Relaxed structures: P6/mmm NbB2(10-11) on Fm-3m Cu(111)

5 cells of NbB2(10-11) on 12 of Cu(111), with [4-51-3] along [1-21]; the film is strained by +2.4% and −2.2% in the plane and +0.4% along its normal. The learned potential PET-MAD placed the film on the substrate, for up to three pairs of terminations. DFT then relaxed up to 6 Å on each side of the interface, with the rest of the substrate held and the rest of the film rigid, and the same atoms of each slab alone.

The interface (60 B, 72 Cu and 30 Nb atoms), relaxed in r2SCAN+rVV10:
162
Lattice="0 8.7432 0 -7.5718 -4.3716 0 0 0 38.4" pbc="T T F"
Cu -5.047 -1.462 7.652
Cu -6.309 0.724 7.652
Cu -3.785 0.724 7.652
Cu -1.261 0.724 7.652
Cu -5.047 2.909 7.652
Cu -2.523 2.909 7.652
Cu 0.001 2.909 7.652
Cu -6.309 5.095 7.652
Cu -3.785 5.095 7.652
Cu -1.261 5.095 7.652
Cu -2.523 7.281 7.652
Cu 0.001 7.281 7.652
Cu -6.31 -0.734 9.679
Cu -3.786 -0.734 9.679
Cu -5.048 1.452 9.679
Cu -2.524 1.452 9.679
Cu 0 1.452 9.679
Cu -6.31 3.638 9.679
Cu -3.786 3.638 9.679
Cu -1.262 3.638 9.679
Cu -5.048 5.823 9.679
Cu -2.524 5.823 9.679
Cu 0 5.823 9.679
Cu -1.262 8.009 9.679
Cu -7.567 -4.369 11.712
Cu -6.305 -2.184 11.712
Cu -3.781 -2.184 11.712
Cu -7.567 0.002 11.712
Cu -5.043 0.002 11.712
Cu -2.519 0.002 11.712
Cu -6.305 2.188 11.712
Cu -3.781 2.188 11.712
Cu -1.257 2.188 11.712
Cu -5.043 4.374 11.712
Cu -2.519 4.374 11.712
Cu -1.257 6.559 11.712
Cu -2.525 -1.451 13.712
Cu -1.256 0.736 13.734
Cu -3.784 5.101 13.734
Cu -7.554 -1.457 13.775
Cu -5.05 -1.462 13.759
Cu -6.287 0.721 13.797
Cu -3.777 0.742 13.759
Cu -7.543 2.896 13.781
Cu -5.034 2.908 13.775
Cu -2.5 2.927 13.768
Cu -6.303 5.082 13.768
Cu -1.226 5.093 13.781
Cu -2.509 5.85 15.714
Cu -1.266 8.003 15.715
Cu -3.788 -0.719 15.76
Cu -0.002 1.417 15.79
Cu -2.499 1.475 15.796
Cu -3.745 3.677 15.788
Cu -5.044 5.811 15.795
Cu -6.292 -0.759 15.869
Cu -7.498 1.422 15.906
Cu -5.005 1.47 15.869
Cu -6.263 3.614 15.869
Cu -1.206 3.628 15.87
Cu -1.301 6.588 17.727
Cu -3.809 -2.149 17.764
Cu -2.559 0.014 17.765
Cu -2.461 4.523 17.776
Cu -0.091 8.625 17.777
Cu -6.369 -2.323 17.857
Cu -5.028 -0.001 17.886
Cu -1.26 2.134 17.927
Cu -3.688 2.32 17.856
Cu -4.995 4.409 17.924
Cu -7.542 -0.06 18.117
Cu -6.235 2.205 18.116
B -1.418 -0.32 19.625
B -2.944 5.78 19.625
B -7.487 -2.046 19.667
B -5.994 0.559 19.679
B -4.483 3.155 19.666
Nb -5.066 -1.719 20.132
Nb -3.557 0.896 20.132
B -2.675 -1.357 20.239
Nb -2.058 3.521 20.154
Nb -6.591 4.413 20.153
Nb -0.541 6.155 20.174
B -7.236 -0.464 20.337
B -1.166 1.283 20.276
B -5.729 2.147 20.336
B -4.206 4.76 20.275
B -3.684 -0.774 21.777
B -2.173 1.851 21.787
B -6.722 2.728 21.805
B -0.665 4.478 21.805
B -5.202 5.348 21.787
Nb -7.358 -2.151 22.129
Nb -1.305 -0.4 22.12
Nb -5.835 0.468 22.135
Nb -4.329 3.097 22.128
Nb -2.819 5.722 22.119
B -4.945 -1.795 22.483
B -3.43 0.828 22.483
B -1.921 3.453 22.494
B -6.463 4.329 22.494
B -0.406 6.077 22.503
B -7.474 -3.835 23.868
B -5.955 -1.213 23.869
B -4.44 1.412 23.869
B -2.928 4.038 23.868
B -1.417 6.66 23.867
Nb -3.544 -0.855 24.237
Nb -2.026 1.766 24.238
Nb -6.568 2.639 24.243
Nb -0.51 4.388 24.244
Nb -5.055 5.263 24.238
B -7.203 -2.24 24.57
B -1.146 -0.491 24.57
B -5.689 0.383 24.57
B -4.174 3.006 24.57
B -2.66 5.629 24.57
B -2.144 0.085 25.969
B -6.687 0.96 25.969
B -0.63 2.708 25.969
B -5.173 3.583 25.969
B -3.659 6.206 25.969
Nb -7.29 -3.936 26.319
Nb -5.776 -1.313 26.319
Nb -4.261 1.31 26.319
Nb -2.747 3.933 26.319
Nb -1.233 6.556 26.319
B -3.373 -0.954 26.667
B -1.858 1.669 26.667
B -6.402 2.544 26.667
B -0.344 4.292 26.667
B -4.887 5.167 26.667
B -5.877 -3.006 28.067
B -4.363 -0.383 28.067
B -2.848 2.24 28.067
B -7.391 3.114 28.067
B -1.334 4.863 28.067
Nb -1.947 -0.027 28.401
Nb -6.49 0.847 28.401
Nb -0.432 2.596 28.401
Nb -4.976 3.47 28.401
Nb -3.461 6.093 28.401
B -7.137 -4.026 28.762
B -5.623 -1.403 28.762
B -4.108 1.22 28.762
B -2.594 3.843 28.762
B -1.08 6.466 28.762
Nb -5.689 -3.112 30.404
B -6.587 -0.844 30.359
Nb -4.175 -0.489 30.404
B -0.53 0.905 30.359
B -5.073 1.779 30.359
Nb -2.661 2.134 30.404
Nb -7.204 3.008 30.404
B -3.559 4.402 30.359
Nb -1.146 4.757 30.404
B -2.044 7.025 30.359
B -1.846 -0.086 30.788
B -6.389 0.788 30.788
B -0.332 2.537 30.788
B -4.875 3.411 30.788
B -3.36 6.034 30.788

The strained slab of P6/mmm NbB2(10-11) alone (60 B and 30 Nb atoms), relaxed in r2SCAN+rVV10:
90
Lattice="0 8.7432 0 -7.5718 -4.3716 0 0 0 25.6" pbc="T T F"
B -7.372 -2.142 7.273
B -1.315 -0.393 7.273
B -5.858 0.482 7.273
B -4.343 3.104 7.273
B -2.829 5.727 7.274
B -2.615 -1.39 7.63
B -7.158 -0.516 7.63
B -1.101 1.232 7.63
B -5.644 2.107 7.629
B -4.13 4.729 7.63
Nb -5.01 -1.756 7.672
Nb -3.496 0.867 7.672
Nb -1.982 3.49 7.672
Nb -6.525 4.364 7.672
Nb -0.467 6.112 7.672
B -3.604 -0.82 9.317
B -2.09 1.803 9.317
B -6.633 2.678 9.317
B -0.576 4.426 9.317
B -5.119 5.301 9.317
Nb -7.271 -2.2 9.671
Nb -1.213 -0.451 9.672
Nb -5.756 0.423 9.671
Nb -4.242 3.046 9.671
Nb -2.727 5.669 9.671
B -4.877 -1.833 10.004
B -3.362 0.79 10.003
B -1.848 3.412 10.003
B -6.391 4.287 10.003
B -0.334 6.035 10.003
B -7.4 -3.874 11.398
B -5.886 -1.251 11.398
B -4.371 1.372 11.398
B -2.857 3.995 11.398
B -1.343 6.618 11.398
Nb -3.488 -0.887 11.765
Nb -1.974 1.736 11.765
Nb -6.517 2.611 11.765
Nb -0.459 4.359 11.765
Nb -5.002 5.234 11.765
B -7.136 -2.278 12.1
B -1.078 -0.529 12.1
B -5.621 0.345 12.1
B -4.107 2.968 12.1
B -2.593 5.591 12.1
B -2.077 0.047 13.499
B -6.62 0.921 13.499
B -0.563 2.67 13.499
B -5.106 3.544 13.499
B -3.591 6.167 13.499
Nb -7.223 -3.975 13.848
Nb -5.709 -1.352 13.848
Nb -4.194 1.271 13.848
Nb -2.68 3.894 13.848
Nb -1.165 6.517 13.848
B -3.306 -0.992 14.197
B -1.791 1.631 14.197
B -6.334 2.505 14.197
B -0.277 4.254 14.197
B -4.82 5.128 14.197
B -5.81 -3.044 15.597
B -4.295 -0.421 15.597
B -2.781 2.202 15.597
B -7.324 3.076 15.597
B -1.267 4.825 15.597
Nb -1.88 -0.065 15.931
Nb -6.423 0.809 15.931
Nb -0.365 2.558 15.931
Nb -4.908 3.432 15.931
Nb -3.394 6.055 15.931
B -7.07 -4.064 16.292
B -5.556 -1.441 16.292
B -4.041 1.182 16.292
B -2.527 3.804 16.292
B -1.012 6.428 16.292
Nb -5.622 -3.15 17.934
B -6.52 -0.882 17.889
Nb -4.108 -0.527 17.934
B -0.463 0.866 17.889
B -5.006 1.741 17.889
Nb -2.593 2.096 17.934
Nb -7.136 2.97 17.934
B -3.491 4.364 17.889
Nb -1.079 4.719 17.934
B -1.977 6.986 17.889
B -1.779 -0.124 18.319
B -6.322 0.75 18.319
B -0.264 2.499 18.319
B -4.808 3.373 18.319
B -3.293 5.996 18.319
